Relaxed structures: R-3m Bi4Se3(0001) on P63/mmc Pm(0001)

3 cells of Bi4Se3(0001) on 4 of Pm(0001), with [1-100] along [11-20]; the film is strained by −1.1% and −1.1% in the plane and +2.2% along its normal. The learned potential PET-MAD placed the film on the substrate, for up to three pairs of terminations. DFT then relaxed up to 6 Å on each side of the interface, with the rest of the substrate held and the rest of the film rigid, and the same atoms of each slab alone.

The interface (12 Bi, 16 Pm and 9 Se atoms), relaxed in r2SCAN+rVV10:
37
Lattice="7.321 0 0 -3.6605 6.3401 0 0 0 38.4" pbc="T T F"
Pm 0.015 2.107 7.519
Pm 3.676 2.107 7.519
Pm -1.815 5.277 7.519
Pm 1.845 5.277 7.519
Pm -1.811 3.161 10.376
Pm 1.849 3.161 10.376
Pm -3.641 6.331 10.376
Pm 0.019 6.331 10.376
Pm 0.144 4.271 13.188
Pm 3.514 4.362 13.173
Pm 5.465 0.932 13.336
Pm 1.883 1.028 13.567
Pm 5.316 3.372 15.299
Pm 2.373 3.283 16.559
Pm 0.166 6.19 16.65
Pm 0.097 0.568 16.807
Se -0.378 3.382 17.503
Se 2.373 1.204 18.726
Se 2.313 5.374 18.703
Bi -1.01 2.48 20.117
Bi 3.436 3.306 20.603
Bi -0.34 5.365 20.918
Se -2.695 5.635 22.409
Se 4.639 1.585 22.627
Se 0.987 3.741 22.773
Bi 2.189 1.558 24.476
Bi -1.471 3.671 24.476
Bi 2.189 5.784 24.476
Se -0.251 1.558 26.001
Se 3.41 3.671 26.001
Se -0.251 5.785 26.001
Bi 4.622 1.567 28.681
Bi 0.961 3.68 28.681
Bi -2.699 5.794 28.681
Bi 2.182 1.567 30.455
Bi -1.478 3.681 30.455
Bi 2.182 5.794 30.455

The strained slab of R-3m Bi4Se3(0001) alone (12 Bi and 9 Se atoms), relaxed in r2SCAN+rVV10:
21
Lattice="7.321 0 0 -3.6605 6.3401 0 0 0 25.6" pbc="T T F"
Se 2.454 1.207 7.182
Se -1.207 3.321 7.182
Se 2.454 5.434 7.182
Bi 0.015 1.207 8.673
Bi 3.676 3.32 8.673
Bi 0.015 5.434 8.673
Se 4.893 1.202 10.592
Se 1.232 3.315 10.592
Se -2.428 5.428 10.592
Bi 2.449 1.197 12.439
Bi -1.211 3.31 12.439
Bi 2.449 5.424 12.439
Se 0.01 1.197 13.964
Se 3.67 3.31 13.964
Se 0.01 5.424 13.964
Bi 4.882 1.206 16.644
Bi 1.221 3.32 16.644
Bi -2.439 5.433 16.644
Bi 2.443 1.207 18.418
Bi -1.218 3.32 18.418
Bi 2.443 5.434 18.418

The interface (12 Bi, 16 Pm and 9 Se atoms), relaxed in r2SCAN+rVV10:
37
Lattice="7.321 0 0 -3.6605 6.3401 0 0 0 35.84" pbc="T T F"
Pm 0.015 2.107 6.547
Pm 3.676 2.107 6.547
Pm -1.815 5.277 6.547
Pm 1.845 5.277 6.547
Pm -1.811 3.161 9.405
Pm 1.849 3.161 9.405
Pm -3.641 6.331 9.405
Pm 0.019 6.331 9.405
Pm 5.626 1.062 12.286
Pm 1.765 1.155 12.28
Pm -0.028 4.109 12.308
Pm 3.685 4.217 12.654
Pm 3.676 0.025 14.548
Pm 0.293 0.019 15.573
Pm 5.357 2.939 15.636
Pm 1.696 3.449 15.639
Bi 3.664 0.029 17.557
Bi 3.713 4.287 18.235
Bi 0.055 2.115 18.264
Bi 4.777 1.928 19.824
Bi 1.139 4.483 19.841
Bi 1.532 0.018 19.908
Se 6.187 0.026 22.35
Se 2.47 2.176 22.351
Se -1.188 4.213 22.354
Bi 3.711 0.029 23.921
Bi 0.051 2.143 23.921
Bi 3.711 4.256 23.921
Se 1.274 0.029 25.767
Se 4.934 2.143 25.767
Se 1.274 4.256 25.767
Bi 6.156 0.029 27.686
Bi 2.495 2.142 27.686
Bi -1.165 4.255 27.686
Se 3.715 0.027 29.177
Se 0.054 2.14 29.177
Se 3.715 4.253 29.177

The strained slab of R-3m Bi4Se3(0001) alone (12 Bi and 9 Se atoms), relaxed in r2SCAN+rVV10:
21
Lattice="7.321 0 0 -3.6605 6.3401 0 0 0 25.6" pbc="T T F"
Bi 3.731 0.035 7.215
Bi 0.07 2.148 7.215
Bi 3.731 4.261 7.215
Bi 1.298 0.048 8.968
Bi 4.958 2.161 8.968
Bi 1.298 4.274 8.968
Se 6.173 0.036 11.622
Se 2.513 2.15 11.622
Se -1.148 4.263 11.622
Bi 3.734 0.04 13.165
Bi 0.074 2.154 13.165
Bi 3.734 4.267 13.165
Se 1.297 0.04 15.01
Se 4.957 2.154 15.01
Se 1.297 4.267 15.01
Bi 6.179 0.04 16.929
Bi 2.518 2.153 16.929
Bi -1.142 4.266 16.929
Se 3.738 0.037 18.42
Se 0.077 2.151 18.42
Se 3.738 4.264 18.42
